Relaxed structures from a DFT study of Y in place of Ga at the 180° domain wall on (10-10) in wurtzite GaN

They can include metastable forms and reference structures, such as a clean host or a free molecule. Learned potentials proposed many of the starting structures, and made any amorphous part.

The defect with the wall at one place (Ga107N108Y), relaxed in r2SCAN+rVV10:
216
Lattice="10.3488 0 0 0 9.5308 0 0.0003 1.5883 24.8542" pbc="T T T"
N 2.85 2.294 0.974
Ga 4.829 2.294 0.984
N 8.023 2.295 0.979
Ga 10.002 2.293 0.992
N 2.85 5.472 0.978
Ga 4.83 5.471 0.989
N 8.02 5.472 0.988
Ga 9.999 5.472 1.008
N 2.85 8.649 0.974
Ga 4.829 8.649 0.985
N 8.023 8.648 0.979
Ga 10.002 8.65 0.992
N 0.283 0.707 1.872
Ga 2.222 0.706 1.851
N 5.456 0.706 1.868
Ga 7.395 0.706 1.853
N 0.283 3.879 1.876
Ga 2.222 3.882 1.852
N 5.455 3.881 1.87
Ga 7.394 3.881 1.857
N 0.283 7.063 1.876
Ga 2.222 7.061 1.852
N 5.455 7.061 1.87
Ga 7.394 7.062 1.857
N 2.86 0.707 3.694
Ga 4.806 0.707 3.705
N 8.034 0.707 3.696
Ga 9.98 0.707 3.707
N 2.86 3.882 3.695
Ga 4.805 3.882 3.707
N 8.034 3.882 3.698
Ga 9.98 3.88 3.71
N 2.86 7.06 3.695
Ga 4.805 7.061 3.707
N 8.034 7.061 3.699
Ga 9.98 7.062 3.71
N 0.273 2.293 4.612
Ga 2.219 2.294 4.6
N 5.447 2.294 4.611
Ga 7.393 2.294 4.602
N 0.273 5.471 4.608
Ga 2.218 5.471 4.598
N 5.447 5.471 4.609
Ga 7.393 5.471 4.6
Ga 2.219 8.65 4.598
N 5.447 8.649 4.61
Ga 7.393 8.65 4.601
N 0.273 8.65 4.61
N 2.87 2.294 6.437
N 8.044 2.294 6.439
N 2.871 5.47 6.434
N 8.044 5.471 6.437
Ga 9.983 5.47 6.449
N 8.044 8.65 6.437
N 2.871 8.65 6.434
Ga 9.983 8.65 6.45
Ga 4.809 2.294 6.454
Ga 9.983 2.294 6.453
Ga 4.809 5.471 6.452
Ga 4.809 8.65 6.452
N 0.264 0.706 7.325
Ga 2.242 0.706 7.319
N 5.436 0.706 7.33
Ga 7.415 0.706 7.321
N 0.264 3.883 7.324
Ga 2.243 3.883 7.318
N 5.436 3.883 7.33
Ga 7.416 3.883 7.321
N 0.267 7.06 7.314
Ga 2.246 7.06 7.313
N 5.436 7.06 7.326
Ga 7.415 7.06 7.317
Ga 0.329 7.06 9.248
Ga 0.328 0.705 9.263
N 2.308 0.706 9.261
Ga 5.503 0.706 9.271
N 7.481 0.706 9.262
Ga 0.328 3.884 9.262
N 2.307 3.883 9.26
Ga 5.503 3.883 9.27
N 7.481 3.883 9.262
N 2.309 7.06 9.254
Ga 5.503 7.06 9.266
N 7.479 7.06 9.256
Ga 2.934 2.295 10.137
Ga 8.108 2.295 10.137
N 10.048 2.295 10.139
Ga 2.937 5.473 10.134
Ga 8.108 5.474 10.133
N 10.048 5.479 10.133
Ga 2.937 8.646 10.134
Ga 8.108 8.646 10.133
N 10.048 8.641 10.133
N 4.875 2.295 10.155
N 4.875 5.473 10.152
N 4.875 8.647 10.152
Ga 0.349 2.295 11.972
N 2.296 2.295 11.98
Ga 5.528 2.295 11.991
N 7.474 2.295 11.983
Ga 0.357 5.488 11.96
N 2.301 5.477 11.977
Ga 5.526 5.474 11.987
N 7.47 5.477 11.974
Ga 0.357 8.632 11.96
N 2.301 8.643 11.977
Ga 5.526 8.645 11.987
N 7.47 8.643 11.974
N 10.059 3.907 12.84
N 10.059 10.213 12.84
Ga 2.934 3.885 12.889
N 4.882 3.885 12.894
Ga 8.111 3.891 12.883
Ga 2.937 7.06 12.899
N 4.886 7.06 12.904
Ga 8.108 7.06 12.895
N 10.06 7.06 12.897
Ga 2.934 10.235 12.889
N 4.882 10.235 12.894
Ga 8.111 10.229 12.883
Ga 0.347 3.903 14.661
N 2.303 3.881 14.732
Ga 5.525 3.899 14.725
N 7.462 3.908 14.716
Ga 0.349 7.06 14.734
N 2.296 7.06 14.736
Ga 5.526 7.06 14.739
N 7.477 7.06 14.734
Ga 0.347 10.217 14.661
N 2.303 10.239 14.732
Ga 5.525 10.221 14.725
N 7.462 10.212 14.716
N 9.983 2.295 15.402
Ga 2.994 2.295 15.636
N 4.939 2.295 15.643
Ga 8.072 2.295 15.588
Ga 2.932 5.471 15.655
N 4.88 5.474 15.657
Ga 8.114 5.473 15.654
N 10.07 5.463 15.658
Ga 2.932 8.649 15.655
N 4.88 8.646 15.657
Ga 8.114 8.647 15.654
N 10.069 8.657 15.658
Y 0.294 2.295 17.481
N 2.494 2.294 17.492
Ga 5.552 2.295 17.494
N 7.546 2.295 17.49
Ga 0.352 5.508 17.512
N 2.307 5.467 17.497
Ga 5.526 5.485 17.489
N 7.463 5.49 17.482
Ga 0.352 8.612 17.511
Ga 5.526 8.635 17.489
N 7.463 8.63 17.482
N 2.307 8.653 17.497
Ga 2.998 3.895 18.424
N 4.942 3.893 18.425
Ga 8.075 3.932 18.448
Ga 2.937 7.06 18.419
N 4.882 7.06 18.421
Ga 8.119 7.06 18.415
N 10.064 7.06 18.43
Ga 2.997 10.224 18.424
N 4.942 10.227 18.425
Ga 8.075 10.188 18.447
N 9.987 4.07 18.544
N 9.987 10.05 18.543
Ga 0.348 3.926 20.312
N 2.306 3.887 20.251
Ga 5.526 3.886 20.276
N 7.464 3.886 20.284
Ga 0.344 7.06 20.272
N 2.296 7.06 20.253
Ga 5.527 7.06 20.257
N 7.479 7.06 20.253
Ga 0.348 10.194 20.312
N 2.306 10.233 20.251
Ga 5.526 10.234 20.276
N 7.464 10.234 20.283
Ga 2.938 2.295 21.165
N 4.882 2.295 21.177
Ga 8.123 2.295 21.172
N 10.071 2.295 21.178
Ga 2.943 5.476 21.17
N 4.887 5.477 21.179
Ga 8.121 5.478 21.18
N 10.063 5.497 21.229
Ga 2.943 8.643 21.17
N 4.887 8.643 21.179
Ga 8.121 8.642 21.18
N 10.063 8.623 21.229
Ga 0.351 2.295 23.028
N 2.291 2.295 23.002
Ga 5.526 2.295 23.019
N 7.468 2.295 23.007
N 2.295 5.473 23.007
Ga 5.526 5.474 23.023
N 7.465 5.475 23.013
N 2.294 8.647 23.008
Ga 5.525 8.646 23.023
N 7.465 8.645 23.014
Ga 0.355 5.481 23.054
Ga 0.355 8.639 23.054
Ga 2.921 3.882 23.887
N 4.899 3.883 23.897
Ga 8.093 3.884 23.892
N 10.073 3.882 23.907
Ga 2.924 7.06 23.893
N 4.9 7.06 23.903
Ga 8.095 7.06 23.903
N 10.074 7.06 23.933
Ga 2.921 10.238 23.887
N 4.899 10.237 23.897
Ga 8.093 10.236 23.892
N 10.073 10.238 23.907

The defect with the wall at one place (Ga107N108Y), relaxed in r2SCAN+rVV10:
216
Lattice="10.3488 0 0 0 9.5308 0 0.0003 1.5883 24.8542" pbc="T T T"
N 2.865 2.294 0.96
Ga 4.841 2.294 0.97
N 8.035 2.294 0.958
Ga 10.015 2.294 0.953
N 2.863 5.471 0.967
Ga 4.841 5.471 0.975
N 8.036 5.47 0.965
Ga 10.016 5.47 0.968
N 2.863 8.648 0.966
Ga 4.841 8.648 0.975
N 8.036 8.648 0.964
Ga 10.016 8.649 0.967
N 0.296 0.713 1.837
Ga 2.236 0.708 1.837
Ga 7.407 0.707 1.838
N 0.296 3.875 1.837
Ga 2.236 3.88 1.837
Ga 7.407 3.881 1.838
N 0.296 7.059 1.844
Ga 2.236 7.059 1.841
Ga 7.41 7.059 1.842
N 5.469 0.707 1.856
N 5.469 3.881 1.857
N 5.469 7.059 1.86
N 2.874 0.711 3.679
Ga 4.817 0.708 3.691
N 8.043 0.711 3.682
Ga 9.987 0.722 3.665
N 2.874 3.877 3.679
Ga 4.817 3.879 3.691
N 8.043 3.877 3.682
Ga 9.987 3.866 3.665
N 2.87 7.059 3.687
Ga 4.816 7.059 3.695
N 8.048 7.059 3.685
Ga 9.995 7.059 3.676
N 0.285 5.447 4.545
N 0.285 8.671 4.545
N 0.284 2.294 4.601
Ga 2.236 2.294 4.599
N 5.458 2.294 4.608
Ga 7.407 2.294 4.603
Ga 2.233 5.463 4.588
N 5.462 5.468 4.598
Ga 7.41 5.469 4.593
Ga 7.41 8.65 4.593
Ga 2.233 8.656 4.588
N 5.462 8.65 4.598
N 2.866 2.294 6.438
Ga 4.818 2.294 6.443
N 8.048 2.294 6.44
Ga 9.995 2.294 6.439
N 2.882 5.447 6.42
Ga 4.819 5.455 6.43
N 8.04 5.473 6.436
Ga 9.996 5.451 6.366
N 8.04 8.645 6.436
N 2.882 8.672 6.42
Ga 4.819 8.663 6.43
Ga 9.996 8.667 6.366
N 0.36 7.059 7.107
Ga 2.272 7.059 7.292
N 5.405 7.059 7.347
Ga 7.351 7.059 7.34
N 0.274 0.697 7.363
Ga 2.229 0.707 7.358
N 5.464 0.708 7.361
Ga 7.412 0.706 7.359
N 0.275 3.891 7.363
Ga 2.229 3.881 7.358
N 5.464 3.879 7.361
Ga 7.412 3.883 7.359
N 2.881 0.724 9.186
Ga 4.818 0.719 9.194
N 8.037 0.701 9.201
Ga 9.992 0.742 9.216
Ga 9.992 3.846 9.216
N 2.881 3.864 9.186
Ga 4.818 3.869 9.194
N 8.037 3.887 9.201
N 2.798 7.059 9.194
Ga 4.792 7.059 9.199
N 7.85 7.059 9.197
Y 10.05 7.059 9.185
N 0.28 2.294 10.134
Ga 2.225 2.294 10.119
N 5.462 2.294 10.125
Ga 7.407 2.294 10.123
N 5.402 5.461 10.129
Ga 7.347 5.458 10.128
N 5.403 8.658 10.129
Ga 7.347 8.66 10.128
N 0.357 5.284 10.248
Ga 2.269 5.422 10.152
Ga 2.269 8.696 10.152
N 0.357 8.834 10.248
N 2.865 2.294 11.957
Ga 4.817 2.294 11.961
N 8.048 2.294 11.958
Ga 10 2.294 11.976
Ga 9.996 5.428 12.016
N 2.88 5.467 11.988
Ga 4.818 5.468 11.98
N 8.038 5.467 11.955
N 2.88 8.651 11.988
Ga 4.818 8.651 11.98
N 8.038 8.652 11.955
Ga 9.996 8.69 12.016
N 0.281 3.857 12.933
Ga 2.223 3.876 12.884
N 5.457 3.877 12.883
Ga 7.401 3.877 12.874
N 0.273 7.059 12.882
Ga 2.222 7.059 12.876
N 5.462 7.059 12.88
Ga 7.406 7.059 12.869
Ga 2.223 10.242 12.884
N 5.457 10.242 12.883
Ga 7.401 10.241 12.874
N 0.281 10.262 12.933
N 2.88 3.879 14.717
Ga 4.819 3.88 14.727
N 8.05 3.881 14.712
N 2.877 7.059 14.711
Ga 4.818 7.059 14.723
N 8.054 7.059 14.706
Ga 9.993 7.059 14.732
N 2.88 10.24 14.717
Ga 4.819 10.238 14.727
N 8.05 10.238 14.711
Ga 9.99 3.873 14.758
Ga 9.99 10.246 14.758
N 0.27 2.294 15.637
Ga 2.249 2.294 15.607
N 5.445 2.294 15.607
Ga 7.42 2.294 15.596
N 0.271 5.472 15.611
Ga 2.251 5.47 15.596
N 5.445 5.471 15.601
Ga 7.423 5.472 15.591
N 0.271 8.646 15.611
Ga 2.251 8.649 15.596
N 5.445 8.647 15.601
Ga 7.423 8.647 15.591
N 2.324 2.294 17.547
Ga 5.514 2.294 17.547
N 7.494 2.294 17.536
N 2.321 5.471 17.538
Ga 5.515 5.471 17.543
N 7.494 5.471 17.532
N 2.321 8.648 17.537
Ga 5.515 8.647 17.543
N 7.494 8.647 17.532
Ga 0.345 2.294 17.567
Ga 0.342 5.472 17.551
Ga 0.342 8.646 17.55
Ga 2.95 3.884 18.416
N 4.889 3.884 18.428
Ga 8.122 3.883 18.411
N 10.061 3.886 18.435
Ga 2.949 7.059 18.412
N 4.888 7.059 18.426
Ga 8.122 7.059 18.409
N 10.061 7.059 18.431
Ga 2.95 10.234 18.415
N 4.889 10.235 18.428
Ga 8.122 10.235 18.41
N 10.061 10.232 18.435
Ga 0.364 3.884 20.269
N 2.31 3.883 20.257
Ga 5.539 3.883 20.265
N 7.484 3.883 20.253
Ga 0.364 7.06 20.266
N 2.31 7.06 20.255
Ga 5.538 7.06 20.263
N 7.484 7.06 20.252
Ga 0.364 10.234 20.268
N 2.31 10.235 20.257
Ga 5.539 10.235 20.265
N 7.484 10.235 20.253
Ga 2.951 2.293 21.159
N 4.897 2.293 21.168
Ga 8.126 2.293 21.156
N 10.071 2.293 21.167
Ga 2.951 5.472 21.159
N 4.897 5.472 21.168
Ga 8.125 5.472 21.157
N 10.071 5.473 21.168
Ga 2.951 8.647 21.16
N 4.897 8.647 21.17
Ga 8.125 8.647 21.158
N 10.071 8.646 21.171
Ga 0.361 2.293 23.007
N 2.3 2.293 22.996
Ga 5.535 2.293 23.01
N 7.473 2.292 22.992
Ga 0.361 5.473 23.008
N 2.3 5.472 22.996
Ga 5.535 5.472 23.011
N 7.473 5.473 22.993
Ga 0.361 8.647 23.011
N 2.3 8.647 22.997
Ga 5.535 8.647 23.012
N 7.474 8.648 22.995
Ga 2.929 3.882 23.875
N 4.909 3.882 23.884
Ga 8.099 3.882 23.871
N 10.077 3.882 23.872
Ga 2.929 7.059 23.88
N 4.908 7.059 23.889
Ga 8.102 7.059 23.877
N 10.08 7.059 23.884
Ga 2.928 10.236 23.879
N 4.908 10.236 23.888
Ga 8.101 10.236 23.877
N 10.08 10.236 23.883

The defect with the wall at one place (Ga107N108Y), relaxed in r2SCAN+rVV10:
216
Lattice="10.3488 0 0 0 9.5308 0 0.0003 1.5883 24.8542" pbc="T T T"
N 2.854 2.294 0.965
Ga 4.833 2.294 0.973
N 8.028 2.294 0.966
Ga 10.007 2.293 0.97
N 2.855 5.473 0.965
Ga 4.833 5.473 0.973
N 8.028 5.473 0.966
Ga 10.007 5.474 0.971
N 2.855 8.649 0.967
Ga 4.833 8.649 0.975
N 8.028 8.649 0.968
Ga 10.007 8.648 0.975
Ga 2.226 0.707 1.841
Ga 7.4 0.706 1.842
N 0.288 3.884 1.844
Ga 2.227 3.884 1.837
Ga 7.399 3.883 1.838
Ga 2.227 7.06 1.841
Ga 7.4 7.061 1.843
N 0.287 0.707 1.853
N 5.461 0.707 1.857
N 5.46 3.884 1.854
N 0.287 7.06 1.854
N 5.461 7.06 1.858
N 2.865 0.707 3.684
Ga 4.811 0.707 3.694
N 8.04 0.707 3.686
Ga 9.986 0.707 3.689
N 2.866 3.884 3.679
Ga 4.811 3.883 3.69
N 8.038 3.884 3.679
Ga 9.984 3.883 3.675
N 2.865 7.06 3.684
Ga 4.811 7.06 3.694
N 8.04 7.06 3.686
Ga 9.986 7.06 3.69
N 0.279 2.303 4.581
Ga 2.224 2.298 4.585
N 5.452 2.297 4.597
Ga 7.397 2.297 4.586
N 0.279 5.464 4.581
Ga 2.224 5.469 4.585
N 5.452 5.47 4.597
Ga 7.397 5.47 4.586
N 0.276 8.649 4.59
Ga 2.222 8.649 4.586
N 5.456 8.649 4.598
Ga 7.402 8.649 4.592
N 2.878 2.304 6.424
Ga 4.815 2.301 6.439
N 8.047 2.299 6.424
Ga 9.987 2.308 6.417
N 2.878 5.464 6.424
Ga 4.815 5.466 6.439
N 8.047 5.468 6.424
Ga 9.987 5.459 6.417
N 2.879 8.649 6.421
Ga 4.816 8.649 6.438
N 8.049 8.649 6.436
Ga 9.992 8.649 6.435
N 0.289 0.726 7.261
Ga 2.261 0.71 7.3
N 5.434 0.709 7.315
Ga 7.415 0.713 7.308
N 0.262 3.884 7.322
Ga 2.242 3.884 7.316
N 5.443 3.884 7.327
Ga 7.422 3.884 7.318
N 0.289 7.041 7.261
Ga 2.261 7.057 7.3
N 5.434 7.058 7.315
Ga 7.415 7.054 7.308
Ga 0.313 0.731 9.184
N 7.457 0.734 9.25
Ga 0.312 7.037 9.184
N 7.457 7.033 9.25
N 2.305 0.703 9.251
Ga 5.495 0.723 9.257
Ga 0.321 3.884 9.267
N 2.297 3.884 9.261
Ga 5.501 3.884 9.27
N 7.483 3.884 9.262
Ga 5.496 7.044 9.257
N 2.305 7.065 9.251
N 9.959 8.649 9.878
Ga 2.922 2.294 10.142
Ga 8.106 2.298 10.148
Ga 2.922 5.474 10.142
Ga 8.106 5.47 10.148
Ga 2.981 8.649 10.122
N 4.919 8.649 10.144
Ga 8.06 8.649 10.074
N 4.862 2.299 10.158
N 10.052 2.286 10.16
N 4.862 5.468 10.158
N 10.052 5.481 10.16
Ga 0.351 2.329 12.015
N 2.301 2.29 11.993
Ga 5.522 2.308 11.993
N 7.456 2.313 11.983
Ga 0.351 5.436 12.016
N 2.301 5.477 11.993
Ga 5.522 5.458 11.993
N 7.456 5.453 11.983
Y 0.283 8.647 11.965
N 2.48 8.649 11.988
Ga 5.549 8.649 11.997
N 7.54 8.649 11.987
Ga 2.929 3.883 12.914
N 4.875 3.883 12.918
Ga 8.11 3.884 12.914
N 10.056 3.883 12.926
Ga 8.067 7.012 12.945
Ga 2.986 7.05 12.919
N 4.932 7.051 12.921
Ga 2.986 10.248 12.919
N 4.932 10.246 12.921
Ga 8.068 10.285 12.944
N 9.983 0.887 13.037
N 9.982 6.877 13.039
N 2.3 7.056 14.749
N 2.3 10.241 14.749
Ga 0.339 3.883 14.767
N 2.29 3.883 14.751
Ga 5.522 3.883 14.753
N 7.473 3.883 14.752
Ga 0.345 7.019 14.806
Ga 5.521 7.057 14.771
N 7.458 7.057 14.78
Ga 5.521 10.24 14.771
N 7.458 10.24 14.78
Ga 0.345 10.278 14.806
Ga 2.932 2.3 15.674
N 4.88 2.3 15.675
Ga 8.11 2.3 15.684
N 10.056 2.319 15.723
N 10.056 5.447 15.723
Ga 2.932 5.467 15.674
N 4.88 5.466 15.675
Ga 8.11 5.466 15.684
Ga 2.928 8.649 15.669
N 4.875 8.649 15.673
Ga 8.112 8.649 15.676
N 10.064 8.649 15.675
Ga 0.35 2.305 17.538
N 2.299 2.297 17.511
Ga 5.521 2.297 17.509
N 7.468 2.298 17.515
Ga 0.35 5.462 17.539
N 2.298 5.47 17.511
Ga 5.521 5.47 17.509
N 7.468 5.469 17.515
Ga 0.347 8.649 17.515
N 2.295 8.649 17.505
Ga 5.522 8.649 17.506
N 7.472 8.649 17.509
Ga 2.939 3.883 18.426
N 4.885 3.883 18.426
Ga 8.109 3.883 18.431
Ga 2.937 7.061 18.421
N 4.885 7.061 18.421
Ga 8.11 7.06 18.423
N 10.058 7.061 18.43
Ga 2.937 10.236 18.42
N 4.885 10.237 18.421
Ga 8.11 10.238 18.423
N 10.058 10.236 18.43
N 10.056 3.883 18.455
Ga 0.349 3.883 20.277
N 2.299 3.883 20.26
Ga 5.522 3.883 20.261
N 7.47 3.883 20.263
Ga 0.348 7.062 20.263
N 2.298 7.061 20.255
Ga 5.522 7.061 20.256
N 7.472 7.06 20.257
Ga 0.348 10.236 20.263
N 2.298 10.237 20.254
Ga 5.522 10.237 20.256
N 7.472 10.237 20.256
Ga 2.942 2.293 21.163
N 4.886 2.293 21.17
Ga 8.116 2.293 21.165
N 10.06 2.291 21.178
Ga 2.942 5.473 21.163
N 4.886 5.473 21.17
Ga 8.116 5.473 21.165
N 10.061 5.475 21.178
Ga 2.942 8.649 21.161
N 4.886 8.649 21.168
Ga 8.116 8.649 21.163
N 10.06 8.649 21.174
Ga 0.351 2.292 23.016
N 2.291 2.294 22.998
Ga 5.525 2.294 23.011
N 7.464 2.294 22.999
Ga 0.351 5.473 23.016
N 2.291 5.472 22.998
Ga 5.525 5.472 23.011
N 7.464 5.472 23
Ga 0.35 8.649 23.013
N 2.291 8.649 22.997
Ga 5.525 8.649 23.01
N 7.464 8.649 22.997
Ga 2.92 3.883 23.879
N 4.898 3.883 23.887
Ga 8.093 3.883 23.88
N 10.072 3.883 23.886
Ga 2.92 7.061 23.879
N 4.898 7.061 23.887
Ga 8.093 7.061 23.88
N 10.071 7.062 23.888
Ga 2.92 10.237 23.88
N 4.898 10.237 23.888
Ga 8.093 10.237 23.881
N 10.072 10.236 23.89

The defect with the wall at one place (Ga107N108Y), relaxed in r2SCAN+rVV10:
216
Lattice="10.3488 0 0 0 9.5308 0 0.0003 1.5883 24.8542" pbc="T T T"
N 2.854 2.294 0.965
Ga 4.832 2.294 0.974
N 8.027 2.294 0.966
Ga 10.007 2.293 0.968
N 2.855 5.473 0.965
Ga 4.832 5.473 0.974
N 8.027 5.473 0.966
Ga 10.007 5.474 0.969
N 2.854 8.649 0.967
Ga 4.833 8.649 0.975
N 8.028 8.648 0.969
Ga 10.007 8.648 0.973
Ga 2.228 0.706 1.842
Ga 7.401 0.706 1.844
N 0.289 3.883 1.839
Ga 2.228 3.883 1.838
Ga 7.399 3.883 1.839
Ga 2.228 7.06 1.843
Ga 7.401 7.06 1.844
N 0.288 0.707 1.851
N 5.461 0.706 1.859
N 5.461 3.883 1.856
N 0.288 7.06 1.851
N 5.461 7.06 1.859
N 2.867 0.707 3.684
Ga 4.812 0.706 3.694
N 8.041 0.707 3.685
Ga 9.987 0.708 3.684
N 2.869 3.883 3.678
Ga 4.812 3.883 3.692
N 8.039 3.883 3.679
Ga 9.984 3.883 3.667
N 2.867 7.06 3.684
Ga 4.812 7.06 3.695
N 8.041 7.06 3.686
Ga 9.987 7.058 3.685
N 0.282 2.304 4.573
Ga 2.232 2.298 4.591
N 5.454 2.295 4.601
Ga 7.402 2.297 4.593
N 0.282 5.462 4.574
Ga 2.232 5.469 4.591
N 5.455 5.471 4.601
Ga 7.402 5.47 4.593
N 0.282 8.649 4.581
Ga 2.231 8.649 4.593
N 5.457 8.649 4.602
Ga 7.406 8.649 4.597
N 2.873 2.301 6.426
Ga 4.82 2.296 6.438
N 8.041 2.3 6.428
Ga 9.99 2.315 6.401
N 2.873 5.466 6.426
Ga 4.82 5.47 6.438
N 8.041 5.466 6.428
Ga 9.99 5.452 6.401
N 2.871 8.649 6.43
Ga 4.819 8.649 6.438
N 8.049 8.649 6.434
Ga 10.001 8.649 6.415
N 0.289 0.735 7.275
Ga 2.232 0.712 7.33
Ga 7.402 0.709 7.334
N 0.279 3.883 7.348
Ga 2.227 3.883 7.341
Ga 7.401 3.883 7.346
N 0.289 7.032 7.275
Ga 2.232 7.055 7.33
Ga 7.401 7.057 7.334
N 5.458 0.706 7.352
N 5.456 3.883 7.355
N 5.458 7.061 7.352
Ga 10 0.738 9.098
Ga 10 7.029 9.098
N 2.894 0.717 9.166
Ga 4.83 0.707 9.198
N 8.057 0.717 9.173
N 2.872 3.883 9.181
Ga 4.812 3.883 9.194
N 8.054 3.883 9.186
Ga 9.996 3.883 9.197
N 2.894 7.049 9.166
N 8.057 7.05 9.173
Ga 4.83 7.059 9.198
N 0.324 8.649 9.797
Ga 2.267 8.649 10.029
N 0.271 2.284 10.08
Ga 2.254 2.291 10.069
N 5.44 2.297 10.079
Ga 7.419 2.297 10.074
N 0.271 5.482 10.08
Ga 2.254 5.476 10.069
N 5.44 5.469 10.079
Ga 7.419 5.469 10.074
N 5.476 8.649 10.089
Ga 7.443 8.649 10.053
Ga 0.339 2.334 12.04
N 2.318 2.295 12.014
Ga 5.488 2.304 12.023
N 7.455 2.315 12.016
Ga 0.339 5.432 12.04
N 2.318 5.472 12.014
Ga 5.488 5.462 12.023
N 7.455 5.452 12.016
Y 0.094 8.649 11.961
N 2.375 8.649 11.967
Ga 5.537 8.649 12.028
N 7.605 8.649 12.021
Ga 2.929 3.883 12.91
N 4.864 3.883 12.925
Ga 8.112 3.883 12.907
N 10.048 3.883 12.928
Ga 2.945 7.071 12.889
N 4.9 7.064 12.919
Ga 2.945 10.226 12.889
N 4.9 10.233 12.919
Ga 8.064 6.989 12.964
Ga 8.064 10.309 12.964
N 9.974 0.917 13.062
N 9.974 6.849 13.062
N 2.284 3.883 14.749
N 2.299 7.058 14.743
N 2.299 10.239 14.743
Ga 0.335 3.883 14.774
Ga 5.524 3.883 14.759
N 7.472 3.883 14.754
Ga 0.349 7.018 14.815
Ga 5.504 7.058 14.775
N 7.442 7.056 14.79
Ga 5.504 10.239 14.775
N 7.442 10.241 14.79
Ga 0.349 10.279 14.815
Ga 2.926 2.299 15.668
N 4.874 2.302 15.675
Ga 8.105 2.302 15.689
N 10.051 2.32 15.73
N 10.051 5.447 15.73
Ga 2.926 5.468 15.668
N 4.874 5.465 15.675
Ga 8.105 5.465 15.689
Ga 2.919 8.649 15.666
N 4.867 8.649 15.676
Ga 8.103 8.649 15.679
N 10.056 8.648 15.674
Ga 0.347 2.306 17.543
N 2.295 2.296 17.509
Ga 5.516 2.296 17.51
N 7.463 2.298 17.519
Ga 0.347 5.461 17.543
N 2.295 5.471 17.509
Ga 5.516 5.47 17.511
N 7.463 5.468 17.519
Ga 0.341 8.649 17.515
N 2.289 8.648 17.504
Ga 5.518 8.648 17.508
N 7.467 8.648 17.513
Ga 2.935 3.883 18.424
N 4.881 3.883 18.427
Ga 8.105 3.883 18.435
Ga 2.932 7.061 18.419
N 4.88 7.06 18.422
Ga 8.106 7.059 18.426
N 10.054 7.061 18.432
Ga 2.932 10.236 18.419
N 4.88 10.237 18.422
Ga 8.106 10.238 18.425
N 10.054 10.236 18.432
N 10.052 3.883 18.459
Ga 0.347 3.883 20.28
N 2.296 3.883 20.259
Ga 5.519 3.883 20.261
N 7.467 3.883 20.266
Ga 0.345 7.062 20.264
N 2.295 7.061 20.255
Ga 5.519 7.06 20.257
N 7.468 7.06 20.259
Ga 0.345 10.235 20.263
N 2.295 10.237 20.254
Ga 5.519 10.237 20.257
N 7.468 10.237 20.259
Ga 2.94 2.293 21.163
N 4.884 2.293 21.171
Ga 8.113 2.293 21.167
N 10.058 2.29 21.178
Ga 2.94 5.473 21.163
N 4.884 5.473 21.171
Ga 8.113 5.473 21.167
N 10.058 5.476 21.178
Ga 2.939 8.649 21.161
N 4.884 8.649 21.169
Ga 8.113 8.649 21.164
N 10.058 8.649 21.174
Ga 0.35 2.292 23.015
N 2.289 2.294 22.998
Ga 5.523 2.294 23.012
N 7.462 2.293 23
Ga 0.349 5.473 23.016
N 2.289 5.472 22.998
Ga 5.523 5.472 23.012
N 7.462 5.472 23
Ga 0.349 8.649 23.013
N 2.289 8.649 22.997
Ga 5.523 8.649 23.011
N 7.462 8.649 22.998
Ga 2.919 3.883 23.879
N 4.897 3.883 23.887
Ga 8.091 3.883 23.88
N 10.07 3.882 23.885
Ga 2.919 7.061 23.88
N 4.897 7.061 23.888
Ga 8.091 7.061 23.88
N 10.07 7.062 23.886
Ga 2.919 10.236 23.881
N 4.897 10.237 23.889
Ga 8.092 10.236 23.882
N 10.07 10.236 23.89
